Relaxed surfaces of Ti2CuAuSi2 (Pmn21)

Miller indices refer to the conventional cell with roughly a = 3.8 Å, b = 6.3 Å, c = 7.4 Å. A slab's termination, or an adsorbate's site, needn't be the most stable one. Unless it was free, the lattice is the bulk crystal's, which may come from another functional.

A (120) slab (10 Au, 10 Cu, 20 Si and 20 Ti atoms), relaxed in r2SCAN:
60
Lattice="7.3669 0 0 0 9.8665 0 0 0 25.7538" pbc="T T F"
Si 6.515 4.4 7.387
Si 4.637 9.239 7.373
Ti 6.036 1.834 7.679
Ti 5.168 6.702 7.749
Au 7.048 8.803 7.864
Au 3.321 1.396 7.995
Cu 4.245 3.963 7.965
Cu 0.501 6.217 8.181
Si 1.005 0.898 8.357
Ti 1.332 3.532 8.508
Si 2.819 5.814 8.463
Ti 2.457 8.402 8.553
Si 4.696 2.365 9.805
Si 6.527 7.305 9.848
Ti 6.16 4.718 9.985
Ti 5.072 9.614 10.034
Au 7.073 1.829 10.324
Cu 4.205 6.87 10.32
Au 3.311 4.249 10.54
Cu 0.558 9.111 10.62
Ti 2.492 1.385 10.946
Ti 1.373 6.387 10.882
Si 1.021 3.72 11.112
Si 2.835 8.706 11.075
Si 4.702 5.305 12.222
Si 6.522 0.338 12.257
Ti 5.064 2.641 12.428
Ti 6.176 7.638 12.389
Cu 4.253 9.799 12.73
Au 6.994 4.8 12.775
Cu 0.57 2.139 13.024
Au 3.311 7.137 12.978
Ti 1.381 9.297 13.325
Ti 2.493 4.3 13.365
Si 2.839 1.733 13.497
Si 1.019 6.633 13.531
Si 4.704 8.218 14.642
Si 6.519 3.232 14.679
Ti 6.175 0.686 14.808
Ti 5.056 5.551 14.872
Cu 4.241 2.827 15.134
Au 6.995 7.689 15.214
Au 3.389 0.242 15.43
Cu 0.522 5.068 15.433
Ti 1.388 2.324 15.72
Ti 2.477 7.22 15.769
Si 2.844 4.633 15.906
Si 1.013 9.573 15.948
Ti 6.141 3.536 17.201
Ti 5.015 8.406 17.246
Si 6.502 6.123 17.291
Si 4.688 1.174 17.396
Cu 4.184 5.721 17.573
Au 7.004 0.676 17.759
Cu 0.561 7.975 17.789
Au 3.365 3.135 17.89
Ti 1.485 5.236 18.005
Ti 2.353 0.238 18.075
Si 0.953 2.699 18.381
Si 2.831 7.538 18.367

A (112) slab (10 Au, 10 Cu, 20 Si and 20 Ti atoms), relaxed in r2SCAN with the first 18 atoms held:
60
Lattice="7.3703 0 0 -3.4784 9.8231 0 0 0 25.7724" pbc="T T F"
Si 4.409 1.689 11.044
Si 3.611 9.071 11.032
Au 2.16 7.141 11.113
Cu -0.473 7.446 12.223
Si 0.84 3.027 12.317
Si -1.904 5.492 12.3
Ti 3.007 4.731 12.607
Ti 1.445 9.572 12.686
Au 0.346 0.717 12.828
Cu 2.978 1.857 12.992
Ti 5.632 2.856 13.05
Ti 4.244 7.629 13.208
Au 0.214 4.992 13.549
Si 1.665 6.922 13.468
Si -1.015 9.363 13.48
Si 3.521 3.343 14.736
Cu 4.951 5.297 14.66
Si 6.265 0.877 14.753
Si -2.491 7.149 7.488
Si 1.819 9.747 7.452
Cu -0.573 1.808 7.635
Au 3.981 4.837 7.673
Ti -0.533 8.923 7.909
Ti 1.352 4.023 8.002
Cu -0.432 6.126 8.131
Ti 2.181 7.103 8.245
Si 1.706 1.413 8.285
Ti 4.2 2.078 8.421
Si -1.19 3.904 8.498
Au 4.067 9.244 8.552
Cu 1.488 9.555 9.834
Si 2.86 5.147 9.861
Si 0.031 7.581 9.913
Ti -0.527 1.909 10.237
Ti 4.916 6.872 10.176
Au 2.241 2.788 10.355
Cu 4.933 4.003 10.575
Ti 0.194 4.956 10.569
Ti -1.209 9.764 10.728
Ti 1.046 2.592 15.063
Ti -0.464 7.473 15.19
Au 2.218 8.394 15.307
Cu -2.425 9.582 15.409
Ti 3.7 0.704 15.502
Ti 2.306 5.487 15.637
Si -0.273 4.868 15.915
Si 4.421 7.239 15.883
Au 5.609 2.882 16.026
Cu 3.073 3.179 17.105
Si 1.59 1.192 17.277
Ti 6.524 0.509 17.381
Ti 4.97 5.293 17.525
Si 1.06 8.523 17.538
Ti -1.54 8.447 17.705
Cu 3.153 7.431 17.825
Ti 0.442 3.466 17.901
Au 0.222 6.272 17.887
Au 3.857 0.922 18.294
Si 2.5 5.156 18.29
Si 5.444 2.756 18.549

A (103) slab (10 Au, 10 Cu, 20 Si and 20 Ti atoms), relaxed in r2SCAN with the first 20 atoms held:
60
Lattice="6.3229 0 0 0 13.5407 0 0 0 23.8751" pbc="T T F"
Si 3.075 0.963 10.141
Si 3.248 7.733 10.141
Ti 1.684 3.351 10.344
Ti 4.639 10.122 10.344
Ti 1.376 6.339 11.471
Ti 4.947 13.109 11.471
Si 6.274 1.963 11.683
Si 0.049 8.733 11.683
Cu 5.74 4.321 11.84
Cu 0.583 11.092 11.84
Au 3.806 2.208 12.061
Au 2.517 8.979 12.061
Si 3.248 4.555 12.201
Si 3.075 11.326 12.201
Ti 1.684 0.174 12.404
Ti 4.639 6.944 12.404
Ti 1.376 3.161 13.531
Ti 4.947 9.932 13.531
Si 0.049 5.556 13.743
Si 6.274 12.326 13.743
Si 0.082 1.485 7.569
Ti 4.907 6.009 7.607
Si 6.24 8.255 7.569
Ti 1.416 12.779 7.607
Au 2.571 1.742 7.835
Si 3.053 4.229 7.805
Au 3.752 8.512 7.835
Si 3.27 10.999 7.805
Cu 0.694 3.789 7.856
Cu 5.629 10.559 7.856
Ti 1.666 6.519 8.357
Ti 4.657 13.289 8.357
Ti 4.915 2.718 9.274
Ti 1.408 9.488 9.274
Si 6.256 5.112 9.625
Si 0.067 11.882 9.625
Cu 0.594 0.706 9.842
Cu 5.729 7.477 9.842
Au 3.754 5.329 9.989
Au 2.569 12.099 9.989
Cu 5.758 1.161 13.86
Cu 0.565 7.932 13.86
Au 2.552 5.782 14.12
Au 3.771 12.552 14.12
Si 3.244 1.439 14.309
Si 3.079 8.209 14.309
Ti 4.64 3.797 14.649
Ti 1.683 10.568 14.649
Ti 1.399 0.067 15.529
Ti 4.924 6.838 15.529
Si 0.065 2.353 15.891
Cu 0.659 4.781 15.885
Si 6.257 9.123 15.891
Cu 5.663 11.551 15.885
Au 2.496 2.782 16.249
Au 3.827 9.552 16.249
Ti 4.638 0.572 16.254
Ti 1.685 7.342 16.254
Si 3.124 5.146 16.521
Si 3.199 11.916 16.521

A (110) slab (8 Au, 8 Cu, 16 Si and 16 Ti atoms), relaxed in r2SCAN:
48
Lattice="7.3703 0 0 0 7.3669 0 0 0 27.4855" pbc="T T F"
Ti 4.122 5.09 7.679
Si 1.71 4.645 7.93
Cu 4.658 0.571 8.007
Si 5.24 2.829 8.043
Au 2.23 7.029 8.314
Ti 2.871 2.495 8.918
Ti 6.862 6.107 9.034
Au 0.049 3.336 9.128
Si 0.7 1.02 9.54
Si 4.387 6.479 9.752
Cu 4.963 4.185 10.064
Ti 5.599 1.367 10.41
Ti 2.271 5.031 10.596
Cu 2.956 0.551 11.032
Si 7.1 4.713 11.239
Si 3.484 2.821 11.379
Au 0.419 7.043 11.629
Ti 1.028 2.501 12.003
Ti 4.962 6.17 12.216
Au 5.643 3.304 12.589
Si 2.484 6.525 12.937
Si 6.272 1.006 12.971
Cu 2.998 4.268 13.244
Ti 3.693 1.377 13.656
Ti 0.345 5.061 13.83
Cu 1.04 0.585 14.242
Si 1.553 2.841 14.549
Si 5.136 4.69 14.515
Au 5.765 6.988 14.896
Ti 6.446 2.487 15.27
Ti 3.01 6.185 15.482
Au 3.618 3.36 15.856
Si 0.554 6.504 16.106
Si 4.308 1.029 16.247
Cu 1.081 4.234 16.454
Ti 1.767 1.348 16.889
Ti 5.809 5.051 17.076
Cu 6.445 0.502 17.421
Si 7.021 2.795 17.733
Si 3.338 4.703 17.945
Au 3.989 7.02 18.357
Ti 4.546 2.424 18.451
Ti 1.167 6.178 18.568
Au 1.808 3.345 19.171
Si 6.168 6.512 19.443
Cu 6.75 4.255 19.478
Si 2.328 0.962 19.556
Ti 7.286 1.407 19.806
